Relaxed structures from a DFT study of interstitial F at the coincidence interface of Al3Sc(111) with Ta-terminated WC-type TaN(0001)

They can include metastable forms and reference structures, such as a clean host or a free molecule. Learned potentials proposed many of the starting structures, and made any amorphous part.

A periodic cell (Al54FN36Sc18Ta48), relaxed in r2SCAN with the first 36 atoms held:
157
Lattice="8.6688 5.0049 0 -8.6688 5.0049 0 -2.8896 1.6683 25.4146" pbc="T T T"
N -4.333 2.505 21.137
N -1.443 2.498 21.141
N -8.674 5.012 21.141
N -5.771 5.012 21.141
N -2.895 5.012 21.141
N 0.008 5.012 21.141
N 2.885 5.012 21.141
N -7.223 7.51 21.137
N -4.333 7.503 21.141
N -1.443 7.51 21.137
N 1.446 7.503 21.141
N -2.881 10.017 21.141
Ta -5.78 3.341 22.597
Ta -2.886 3.341 22.597
Ta -0.001 3.341 22.597
Ta -10.112 5.842 22.645
Ta -7.223 5.839 22.597
Ta -4.333 5.842 22.645
Ta -1.443 5.839 22.597
Ta 1.446 5.842 22.645
Ta 4.336 5.839 22.597
Ta -5.775 8.346 22.597
Ta -2.89 8.346 22.597
Ta 0.004 8.346 22.597
Al -1.443 2.571 24.921
Al -8.611 4.975 24.921
Al -5.834 4.975 24.921
Al -2.831 4.975 24.921
Al -0.055 4.975 24.921
Al 2.948 4.975 24.921
Al -4.333 7.576 24.921
Al 1.446 7.576 24.921
Al -2.945 9.98 24.921
Sc -4.333 2.505 25.113
Sc -7.223 7.51 25.113
Sc -1.443 7.51 25.113
Sc -7.225 4.176 1.949
Sc -1.45 4.178 1.935
Sc 4.333 4.175 1.948
Al -2.916 1.687 1.968
Al 0.018 1.685 1.975
Al -4.337 4.152 1.976
Al 1.443 4.151 1.976
Al -5.802 6.691 1.972
Al -2.872 6.69 1.976
Al -0.025 6.693 1.968
Al 2.906 6.687 1.976
Al -1.446 9.158 1.976
Sc -4.34 2.505 4.319
Al -1.451 2.508 4.314
Sc 1.452 2.501 4.314
Al -8.657 5.007 4.347
Al -5.785 5.008 4.341
Al -2.876 5.003 4.342
Al -0.004 5.013 4.314
Al 2.898 5.001 4.346
Al 5.77 5.005 4.335
Al -4.336 7.519 4.341
Sc -1.446 7.516 4.318
Al 1.444 7.521 4.333
Al -0.06 3.373 6.556
Al -2.896 3.338 6.696
Al 2.86 3.338 6.736
Al -5.787 3.362 6.684
Sc -4.33 5.842 6.693
Al 4.332 5.835 6.69
Sc 7.207 5.836 6.689
Al -7.236 5.874 6.736
Al -1.445 5.851 6.695
Sc 1.445 5.864 6.689
Al -2.912 8.343 6.683
Al 0.006 8.353 6.692
Al 2.96 6.764 9.017
Al -1.483 9.08 9.017
Al -0.17 1.357 9.11
Al -2.866 1.66 9.072
Al -4.314 4.186 9.059
Sc -1.476 4.193 9.078
Sc 4.357 4.173 9.105
Al 1.635 4.484 9.111
Al -5.659 6.608 9.089
Al -2.888 6.657 9.058
Al 0.022 6.665 9.07
Sc 1.459 9.163 9.107
F 0.466 3.076 9.311
Sc -4.341 2.507 11.36
Sc 1.474 2.49 11.352
Sc -1.448 7.518 11.36
Al -1.474 2.53 11.613
Al -8.639 5.007 11.587
Al -5.805 4.986 11.597
Al -2.865 4.995 11.573
Al -0.036 5.023 11.615
Al 2.907 4.985 11.586
Al 5.742 4.986 11.589
Al -4.327 7.546 11.595
Al 1.447 7.555 11.589
Ta -4.331 5.842 13.831
Ta 1.455 5.848 13.838
Ta -1.445 10.837 13.838
Ta -5.776 3.342 13.923
Ta -2.884 3.339 13.915
Ta 0.011 3.335 13.917
Ta -7.223 5.843 13.917
Ta -1.44 5.841 13.915
Ta 4.337 5.842 13.92
Ta -5.778 8.346 13.917
Ta -2.889 8.344 13.923
Ta 0.003 8.345 13.92
N -4.331 2.505 15.38
N -1.44 2.501 15.362
N -8.67 5.009 15.366
N -5.773 5.011 15.363
N -2.891 5.01 15.362
N 0.007 5.008 15.362
N 2.89 5.01 15.366
N -7.221 7.51 15.382
N -4.332 7.505 15.364
N -1.441 7.509 15.38
N 1.447 7.508 15.366
N -2.885 10.014 15.366
Ta -5.776 3.34 16.805
Ta -2.887 3.34 16.803
Ta 0.003 3.339 16.804
Ta -10.111 5.842 16.796
Ta -7.221 5.843 16.805
Ta -4.332 5.842 16.795
Ta -1.442 5.842 16.803
Ta 1.447 5.842 16.796
Ta 4.337 5.843 16.805
Ta -5.777 8.344 16.805
Ta -2.887 8.344 16.805
Ta 0.002 8.344 16.805
N -4.332 2.506 18.256
N -1.442 2.503 18.253
N -8.669 5.01 18.254
N -5.774 5.01 18.254
N -2.89 5.009 18.253
N 0.005 5.009 18.253
N 2.889 5.009 18.254
N -7.222 7.51 18.256
N -4.332 7.507 18.253
N -1.443 7.51 18.256
N 1.447 7.507 18.254
N -2.884 10.014 18.254
Ta -5.777 3.34 19.704
Ta -2.888 3.34 19.703
Ta 0.002 3.34 19.703
Ta -10.112 5.842 19.708
Ta -7.222 5.842 19.703
Ta -4.332 5.842 19.708
Ta -1.443 5.842 19.703
Ta 1.447 5.842 19.708
Ta 4.336 5.842 19.704
Ta -5.777 8.345 19.704
Ta -2.888 8.345 19.704
Ta 0.002 8.345 19.704

A periodic cell (Al54FN36Sc18Ta48), relaxed in r2SCAN with the first 36 atoms held:
157
Lattice="8.6688 5.0049 0 -8.6688 5.0049 0 -2.8896 1.6683 25.4146" pbc="T T T"
N -4.333 2.505 21.137
N -1.443 2.498 21.141
N -8.674 5.012 21.141
N -5.771 5.012 21.141
N -2.895 5.012 21.141
N 0.008 5.012 21.141
N 2.885 5.012 21.141
N -7.223 7.51 21.137
N -4.333 7.503 21.141
N -1.443 7.51 21.137
N 1.446 7.503 21.141
N -2.881 10.017 21.141
Ta -5.78 3.341 22.597
Ta -2.886 3.341 22.597
Ta -0.001 3.341 22.597
Ta -10.112 5.842 22.645
Ta -7.223 5.839 22.597
Ta -4.333 5.842 22.645
Ta -1.443 5.839 22.597
Ta 1.446 5.842 22.645
Ta 4.336 5.839 22.597
Ta -5.775 8.346 22.597
Ta -2.89 8.346 22.597
Ta 0.004 8.346 22.597
Al -1.443 2.571 24.921
Al -8.611 4.975 24.921
Al -5.834 4.975 24.921
Al -2.831 4.975 24.921
Al -0.055 4.975 24.921
Al 2.948 4.975 24.921
Al -4.333 7.576 24.921
Al 1.446 7.576 24.921
Al -2.945 9.98 24.921
Sc -4.333 2.505 25.113
Sc -7.223 7.51 25.113
Sc -1.443 7.51 25.113
Sc -7.22 4.172 1.94
Sc -1.443 4.176 1.94
Sc 4.336 4.174 1.944
Al -2.907 1.686 1.968
Al 0.026 1.685 1.964
Al -4.333 4.15 1.972
Al 1.447 4.152 1.973
Al -5.795 6.688 1.973
Al -2.866 6.689 1.969
Al -0.017 6.688 1.972
Al 2.914 6.689 1.969
Al -1.441 9.154 1.969
Sc -4.329 2.504 4.31
Al -1.441 2.516 4.316
Sc 1.445 2.504 4.308
Al -8.656 5.004 4.318
Al -5.784 5.002 4.337
Al -2.885 5.016 4.329
Al -0.006 5.005 4.337
Al 2.89 5.004 4.324
Al 5.772 5.003 4.325
Al -4.337 7.511 4.324
Sc -1.442 7.513 4.311
Al 1.455 7.508 4.328
Sc -1.429 0.845 6.638
Al -2.868 3.388 6.642
Al 0.054 8.337 6.644
Al -5.762 3.333 6.696
Al -0.003 3.342 6.684
Al 2.874 3.33 6.665
Al -7.222 5.838 6.685
Sc 1.46 5.829 6.691
Al 4.342 5.838 6.686
Sc -4.338 5.861 6.693
Al -1.441 5.858 6.695
Al -2.89 8.352 6.687
Al -2.949 1.821 8.885
Al -1.342 9.054 8.889
Sc 4.225 4.111 9.033
Al 1.408 4.164 9.037
Al -5.807 6.649 9.037
Al -0.061 1.635 9.057
Al -4.348 4.231 9.063
Sc -1.452 4.179 9.09
Al 0.044 6.636 9.062
Al -2.901 6.678 9.062
Al 2.885 6.665 9.062
Sc 1.447 9.171 9.089
F 5.964 5.126 9.941
Sc 1.436 2.499 11.34
Sc -4.355 2.554 11.365
Sc -1.413 7.467 11.364
Al -1.436 2.553 11.596
Al -8.626 4.991 11.595
Al -5.823 4.999 11.581
Al -2.851 4.988 11.586
Al -0.028 4.974 11.582
Al 2.911 5.004 11.574
Al -4.327 7.532 11.573
Al 1.447 7.554 11.585
Al 5.659 4.937 11.783
Ta -10.105 5.847 13.838
Ta -4.332 5.841 13.829
Ta 1.446 5.844 13.83
Ta -5.78 3.343 13.915
Ta -2.886 3.341 13.926
Ta 0.006 3.34 13.919
Ta -7.22 5.846 13.919
Ta -1.442 5.839 13.916
Ta 4.323 5.852 13.933
Ta -5.776 8.346 13.92
Ta -2.886 8.329 13.934
Ta 0.003 8.346 13.926
N -4.332 2.509 15.386
N -1.441 2.501 15.367
N -8.671 5.013 15.366
N -5.772 5.01 15.364
N -2.891 5.01 15.364
N 0.006 5.012 15.364
N 2.885 5.01 15.369
N -7.219 7.513 15.38
N -4.335 7.504 15.369
N -1.44 7.51 15.386
N 1.446 7.507 15.364
N -2.886 10.015 15.366
Ta -5.777 3.34 16.805
Ta -2.888 3.34 16.806
Ta 0.003 3.341 16.805
Ta -10.112 5.843 16.798
Ta -7.221 5.843 16.805
Ta -4.332 5.842 16.797
Ta -1.443 5.843 16.805
Ta 1.446 5.843 16.797
Ta 4.336 5.843 16.809
Ta -5.778 8.345 16.806
Ta -2.888 8.345 16.809
Ta 0.002 8.345 16.806
N -4.333 2.506 18.257
N -1.442 2.503 18.255
N -8.669 5.01 18.255
N -5.774 5.01 18.254
N -2.89 5.01 18.255
N 0.005 5.01 18.254
N 2.888 5.01 18.255
N -7.222 7.511 18.256
N -4.333 7.507 18.255
N -1.443 7.51 18.257
N 1.447 7.508 18.255
N -2.885 10.015 18.256
Ta -5.778 3.34 19.704
Ta -2.888 3.34 19.704
Ta 0.002 3.34 19.704
Ta -10.112 5.843 19.709
Ta -7.222 5.842 19.704
Ta -4.333 5.842 19.709
Ta -1.443 5.842 19.704
Ta 1.446 5.843 19.709
Ta 4.336 5.842 19.705
Ta -5.778 8.345 19.704
Ta -2.888 8.345 19.705
Ta 0.002 8.345 19.704

A slab (Al54FN36Sc18Ta48), relaxed in r2SCAN with the first 36 atoms held:
157
Lattice="8.6688 5.0049 0 -8.6688 5.0049 0 0 0 36.1" pbc="T T F"
N -0.005 0.007 13.74
N -4.333 2.506 13.737
N -1.443 2.498 13.74
N 1.446 2.506 13.737
N -5.771 5.012 13.74
N -2.895 5.012 13.74
N 0.008 5.012 13.74
N 2.885 5.012 13.74
N 5.788 5.012 13.74
N -4.333 7.503 13.74
N -1.443 7.511 13.737
N 1.446 7.503 13.74
Ta -1.443 0.837 15.244
Ta 1.446 0.835 15.197
Ta -5.78 3.341 15.197
Ta -2.886 3.341 15.197
Ta -0.001 3.341 15.197
Ta 2.894 3.341 15.197
Ta 5.779 3.341 15.197
Ta -4.333 5.842 15.244
Ta -1.443 5.84 15.197
Ta 1.447 5.842 15.244
Ta 4.336 5.84 15.197
Ta 0.004 8.346 15.197
Al -1.443 2.571 17.52
Al 4.336 2.571 17.52
Al -8.611 4.976 17.52
Al -5.834 4.976 17.52
Al -2.831 4.976 17.52
Al -0.055 4.976 17.52
Al 2.948 4.976 17.52
Al 5.724 4.976 17.52
Al 1.446 7.576 17.52
Sc -4.333 2.506 17.713
Sc 1.446 2.506 17.713
Sc -1.443 7.511 17.713
F 1.446 2.508 5.125
Ta -5.777 3.347 6.5
Ta -2.882 3.336 6.5
Ta 5.775 3.336 6.5
Ta -0.031 3.36 6.5
Ta 2.925 3.359 6.5
Ta -7.222 5.804 6.5
Ta -4.308 5.828 6.503
Ta -1.436 5.84 6.5
Ta 4.33 5.839 6.5
Ta 7.202 5.829 6.503
Ta 1.446 5.87 6.503
Ta 0.001 8.352 6.5
N 1.447 2.506 7.942
N -4.333 2.506 7.971
N -1.446 2.513 7.969
N 4.339 2.513 7.969
N -8.663 5.003 7.968
N -5.782 5.003 7.968
N -2.892 5.011 7.973
N -0.006 5.007 7.969
N 2.899 5.008 7.968
N 5.785 5.011 7.973
N -1.443 7.511 7.971
N 1.447 7.506 7.974
Ta -1.439 0.84 9.397
Ta 1.446 0.837 9.393
Ta -5.779 3.338 9.398
Ta -2.889 3.342 9.398
Ta 0.001 3.34 9.393
Ta 2.892 3.34 9.393
Ta 5.782 3.342 9.398
Ta -4.337 5.845 9.397
Ta -1.445 5.843 9.398
Ta 1.446 5.838 9.397
Ta 4.338 5.843 9.398
Ta 0.003 8.343 9.398
N -4.333 2.506 10.85
N 1.446 2.506 10.846
N -1.443 7.511 10.85
N 0.002 0.004 10.85
N -1.442 2.506 10.85
N 4.335 2.506 10.85
N -5.778 5.009 10.85
N -2.891 5.01 10.851
N 0.002 5.008 10.85
N 2.891 5.007 10.85
N 5.783 5.01 10.851
N 1.446 7.508 10.851
Ta -1.443 0.838 12.307
Ta 1.446 0.838 12.301
Ta -5.778 3.34 12.302
Ta -2.888 3.34 12.302
Ta 0.002 3.34 12.301
Ta 2.891 3.34 12.301
Ta 5.781 3.34 12.302
Ta -4.333 5.843 12.307
Ta -1.444 5.843 12.302
Ta 1.446 5.842 12.307
Ta 4.336 5.843 12.302
Ta 0.002 8.345 12.302
Sc -1.443 0.839 19.963
Al -5.795 3.352 20.004
Al -2.871 3.353 20.003
Al -0.016 3.352 20.004
Al 2.908 3.353 20.003
Al 5.763 3.352 20.003
Al -7.223 5.82 20.001
Sc -4.333 5.843 19.963
Al -1.444 5.82 20.001
Sc 1.445 5.843 19.963
Al 4.335 5.82 20.001
Al 0.019 8.358 20.003
Al -2.888 1.674 22.372
Al -0.005 1.673 22.372
Al 2.892 1.674 22.372
Sc -7.224 4.178 22.351
Al -4.335 4.183 22.371
Sc -1.446 4.178 22.352
Al 1.444 4.183 22.371
Sc 4.334 4.178 22.351
Al 7.224 4.183 22.371
Al -2.894 6.678 22.372
Al 0.002 6.679 22.372
Al 2.885 6.678 22.372
Al -0.001 0.009 24.733
Sc -4.337 2.513 24.744
Al -1.447 2.514 24.734
Sc 1.442 2.513 24.743
Al 4.332 2.514 24.734
Al -5.782 5.014 24.732
Al -2.89 5.014 24.733
Al -0.002 5.014 24.732
Al 2.889 5.014 24.733
Al 5.776 5.014 24.732
Sc -1.448 7.518 24.743
Al 1.442 7.519 24.734
Sc -1.45 0.849 27.07
Al 1.44 0.88 27.135
Al -5.759 3.336 27.138
Al -2.92 3.335 27.139
Al 0.02 3.336 27.138
Al 2.859 3.335 27.138
Sc -4.339 5.853 27.07
Al -1.449 5.885 27.136
Sc 1.44 5.853 27.07
Al 4.33 5.885 27.136
Al -2.869 8.341 27.137
Al -0.03 8.34 27.138
Sc -7.231 4.191 29.42
Sc -1.451 4.191 29.422
Sc 4.328 4.19 29.42
Al -2.922 1.702 29.59
Al 0.019 1.702 29.593
Al 2.857 1.702 29.589
Al -4.341 4.161 29.592
Al 1.438 4.161 29.592
Al -2.871 6.707 29.593
Al -0.032 6.707 29.589
Al 2.909 6.707 29.594
Al -1.451 9.165 29.592

A slab (Al54FN36Sc18Ta48), relaxed in r2SCAN with the first 36 atoms held:
157
Lattice="8.6688 5.0049 0 -8.6688 5.0049 0 0 0 36.1" pbc="T T F"
N -0.005 0.007 13.74
N -4.333 2.506 13.737
N -1.443 2.498 13.74
N 1.446 2.506 13.737
N -5.771 5.012 13.74
N -2.895 5.012 13.74
N 0.008 5.012 13.74
N 2.885 5.012 13.74
N 5.788 5.012 13.74
N -4.333 7.503 13.74
N -1.443 7.511 13.737
N 1.446 7.503 13.74
Ta -1.443 0.837 15.244
Ta 1.446 0.835 15.197
Ta -5.78 3.341 15.197
Ta -2.886 3.341 15.197
Ta -0.001 3.341 15.197
Ta 2.894 3.341 15.197
Ta 5.779 3.341 15.197
Ta -4.333 5.842 15.244
Ta -1.443 5.84 15.197
Ta 1.447 5.842 15.244
Ta 4.336 5.84 15.197
Ta 0.004 8.346 15.197
Al -1.443 2.571 17.52
Al 4.336 2.571 17.52
Al -8.611 4.976 17.52
Al -5.834 4.976 17.52
Al -2.831 4.976 17.52
Al -0.055 4.976 17.52
Al 2.948 4.976 17.52
Al 5.724 4.976 17.52
Al 1.446 7.576 17.52
Sc -4.333 2.506 17.713
Sc 1.446 2.506 17.713
Sc -1.443 7.511 17.713
F -1.443 4.174 4.958
Ta 1.427 0.845 6.503
Ta -5.762 3.353 6.503
Ta -2.869 3.351 6.471
Ta -0.018 3.352 6.47
Ta 2.875 3.354 6.503
Ta -1.444 5.821 6.47
Ta 4.355 5.85 6.503
Ta 7.226 5.81 6.514
Ta -4.361 5.859 6.514
Ta 1.474 5.86 6.514
Ta -2.891 8.325 6.503
Ta 0.005 8.325 6.503
N -4.324 2.512 7.963
N -1.443 2.5 7.971
N 1.437 2.511 7.963
N 4.331 2.509 7.977
N -5.783 5.012 7.977
N -2.893 5.011 7.97
N 0.006 5.012 7.971
N 2.896 5.012 7.977
N 5.781 5.003 7.977
N -1.443 7.5 7.963
N 1.451 7.514 7.977
N 0.001 10.008 7.977
Ta -1.443 0.837 9.4
Ta 1.444 0.838 9.397
Ta -5.777 3.342 9.397
Ta -2.888 3.34 9.389
Ta 0.001 3.34 9.389
Ta 2.89 3.342 9.397
Ta 5.78 3.338 9.397
Ta -4.334 5.843 9.4
Ta -1.443 5.842 9.389
Ta 1.447 5.843 9.4
Ta 4.338 5.843 9.397
Ta 0.002 8.343 9.397
N -1.443 2.506 10.849
N -2.888 5.008 10.849
N 0.002 5.009 10.849
N 0.001 0.003 10.854
N -4.331 2.507 10.85
N 1.444 2.507 10.85
N 4.335 2.506 10.853
N -5.778 5.009 10.853
N 2.892 5.009 10.853
N 5.781 5.008 10.854
N -1.443 7.508 10.85
N 1.447 7.511 10.853
Ta -1.443 0.838 12.307
Ta 1.446 0.838 12.302
Ta -5.777 3.34 12.302
Ta -2.888 3.34 12.3
Ta 0.001 3.34 12.3
Ta 2.891 3.34 12.302
Ta 5.781 3.34 12.302
Ta -4.333 5.843 12.307
Ta -1.443 5.842 12.3
Ta 1.446 5.842 12.307
Ta 4.336 5.843 12.302
Ta 0.001 8.345 12.302
Sc -1.444 0.839 19.963
Al -5.795 3.351 20.003
Al -2.871 3.353 20.003
Al -0.016 3.351 20.003
Al 2.908 3.352 20.002
Al 5.763 3.351 20.003
Al -7.223 5.82 20.001
Sc -4.333 5.843 19.963
Al -1.444 5.82 20.001
Sc 1.445 5.843 19.963
Al 4.335 5.82 20.001
Al 0.018 8.357 20.003
Al -2.888 1.673 22.372
Al -0.004 1.673 22.372
Al 2.892 1.673 22.371
Sc -7.224 4.178 22.35
Al -4.335 4.182 22.371
Sc -1.446 4.177 22.351
Al 1.444 4.182 22.371
Sc 4.334 4.178 22.35
Al 7.224 4.182 22.371
Al -2.894 6.678 22.372
Al 0.002 6.678 22.372
Al 2.885 6.678 22.372
Al -0.001 0.009 24.733
Sc -4.337 2.512 24.743
Al -1.447 2.513 24.734
Sc 1.442 2.513 24.743
Al 4.332 2.513 24.733
Al -5.782 5.013 24.732
Al -2.89 5.013 24.733
Al -0.003 5.013 24.732
Al 2.889 5.014 24.733
Al 5.776 5.013 24.732
Sc -1.447 7.518 24.742
Al 1.442 7.518 24.733
Sc -1.45 0.848 27.07
Al 1.441 0.879 27.134
Al -5.759 3.335 27.137
Al -2.92 3.334 27.139
Al 0.02 3.335 27.137
Al 2.86 3.334 27.138
Sc -4.339 5.852 27.07
Al -1.449 5.884 27.135
Sc 1.44 5.852 27.07
Al 4.33 5.884 27.135
Al -2.869 8.34 27.137
Al -0.03 8.339 27.137
Sc -7.231 4.19 29.419
Sc -1.451 4.19 29.422
Sc 4.328 4.189 29.42
Al -2.922 1.701 29.59
Al 0.019 1.702 29.593
Al 2.857 1.702 29.589
Al -4.341 4.16 29.592
Al 1.438 4.159 29.592
Al -2.87 6.706 29.593
Al -0.032 6.706 29.589
Al 2.909 6.707 29.595
Al -1.451 9.164 29.592

A slab (Al54FN36Sc18Ta48), relaxed in r2SCAN with the first 36 atoms held:
157
Lattice="8.6688 5.0049 0 -8.6688 5.0049 0 0 0 36.1" pbc="T T F"
N -0.005 0.007 13.74
N -4.333 2.506 13.737
N -1.443 2.498 13.74
N 1.446 2.506 13.737
N -5.771 5.012 13.74
N -2.895 5.012 13.74
N 0.008 5.012 13.74
N 2.885 5.012 13.74
N 5.788 5.012 13.74
N -4.333 7.503 13.74
N -1.443 7.511 13.737
N 1.446 7.503 13.74
Ta -1.443 0.837 15.244
Ta 1.446 0.835 15.197
Ta -5.78 3.341 15.197
Ta -2.886 3.341 15.197
Ta -0.001 3.341 15.197
Ta 2.894 3.341 15.197
Ta 5.779 3.341 15.197
Ta -4.333 5.842 15.244
Ta -1.443 5.84 15.197
Ta 1.447 5.842 15.244
Ta 4.336 5.84 15.197
Ta 0.004 8.346 15.197
Al -1.443 2.571 17.52
Al 4.336 2.571 17.52
Al -8.611 4.976 17.52
Al -5.834 4.976 17.52
Al -2.831 4.976 17.52
Al -0.055 4.976 17.52
Al 2.948 4.976 17.52
Al 5.724 4.976 17.52
Al 1.446 7.576 17.52
Sc -4.333 2.506 17.713
Sc 1.446 2.506 17.713
Sc -1.443 7.511 17.713
Ta -1.444 0.838 6.499
Ta 1.446 0.838 6.499
Ta -5.778 3.34 6.499
Ta -2.888 3.34 6.499
Ta 0.001 3.34 6.499
Ta 2.891 3.34 6.499
Ta 5.78 3.34 6.499
Ta -4.333 5.843 6.499
Ta -1.444 5.843 6.499
Ta 1.446 5.843 6.499
Ta 4.336 5.843 6.499
Ta 0.001 8.345 6.499
N 0.001 0.004 7.973
N -4.333 2.506 7.973
N -1.443 2.506 7.973
N 1.446 2.506 7.973
N 4.336 2.506 7.973
N -5.778 5.009 7.973
N -2.888 5.009 7.973
N 0.001 5.009 7.973
N 2.891 5.009 7.973
N 5.781 5.009 7.973
N -1.443 7.511 7.973
N 1.446 7.511 7.973
Ta -1.443 0.838 9.397
Ta 1.446 0.838 9.396
Ta -5.778 3.34 9.396
Ta -2.888 3.34 9.396
Ta 0.001 3.34 9.396
Ta 2.891 3.34 9.396
Ta 5.781 3.34 9.396
Ta -4.333 5.843 9.397
Ta -1.443 5.843 9.396
Ta 1.446 5.843 9.397
Ta 4.336 5.843 9.396
Ta 0.001 8.345 9.396
N 0 0.004 10.852
N -4.333 2.506 10.851
N -1.443 2.505 10.852
N 1.446 2.506 10.851
N 4.336 2.505 10.852
N -5.777 5.009 10.852
N -2.889 5.009 10.852
N 0.002 5.009 10.852
N 2.89 5.009 10.852
N 5.782 5.009 10.852
N -1.443 7.511 10.851
N 1.446 7.51 10.852
Ta -1.443 0.838 12.307
Ta 1.446 0.838 12.302
Ta -5.778 3.34 12.302
Ta -2.888 3.34 12.302
Ta 0.002 3.34 12.302
Ta 2.891 3.34 12.302
Ta 5.781 3.34 12.302
Ta -4.333 5.843 12.307
Ta -1.444 5.843 12.302
Ta 1.446 5.843 12.307
Ta 4.336 5.843 12.302
Ta 0.001 8.345 12.302
Sc -1.443 0.837 19.966
Al -5.795 3.349 20.004
Al -0.014 3.349 20.004
Al 2.908 3.35 20.005
Al 5.763 3.349 20.003
Al -2.87 3.35 20.003
Al -7.222 5.818 20
Sc -4.333 5.841 19.963
Al -1.443 5.817 19.998
Sc 1.448 5.841 19.96
Al 4.336 5.818 20.001
Al 0.02 8.355 20.001
Sc -1.445 4.173 22.348
Al -2.888 1.67 22.375
Al -0.003 1.672 22.373
Al 2.891 1.67 22.372
Sc -7.224 4.177 22.351
Al -4.333 4.179 22.375
Al 1.446 4.179 22.37
Sc 4.339 4.174 22.355
Al 7.224 4.181 22.371
Al -2.893 6.673 22.367
Al 0.002 6.674 22.361
Al 2.891 6.675 22.368
Al -0.005 0.006 24.735
Al -1.447 2.503 24.73
Sc 1.447 2.512 24.749
Al 4.333 2.503 24.738
Al -5.78 5.014 24.729
Al -2.89 5.008 24.731
Al -0.008 5.007 24.713
Al 2.896 5.002 24.728
Al 5.776 5.007 24.747
Sc -1.451 7.512 24.73
Al 1.443 7.509 24.708
Sc 4.33 7.502 24.756
Sc 1.426 5.84 27.017
Sc -1.458 0.844 27.105
Al 1.446 0.891 27.132
Al -5.781 3.337 27.108
Al 0.019 3.335 27.128
Al -2.899 3.356 27.099
Sc -4.341 5.835 27.081
Al -1.447 5.906 27.126
Al -2.893 8.335 27.146
Al -0.007 8.336 27.079
Al 2.876 3.343 27.169
Al 4.321 5.897 27.199
Sc -7.223 4.208 29.396
Sc -1.441 4.207 29.395
Al -1.33 9.017 29.408
Al 2.781 6.749 29.473
Al 0.012 1.723 29.567
Al 2.867 1.707 29.616
Al -2.872 1.819 29.618
Al -4.331 4.144 29.58
Al 1.448 4.174 29.585
Sc 4.365 4.243 29.553
Al -2.878 6.7 29.596
Al -0.002 6.673 29.586
F 5.355 5.582 30.862
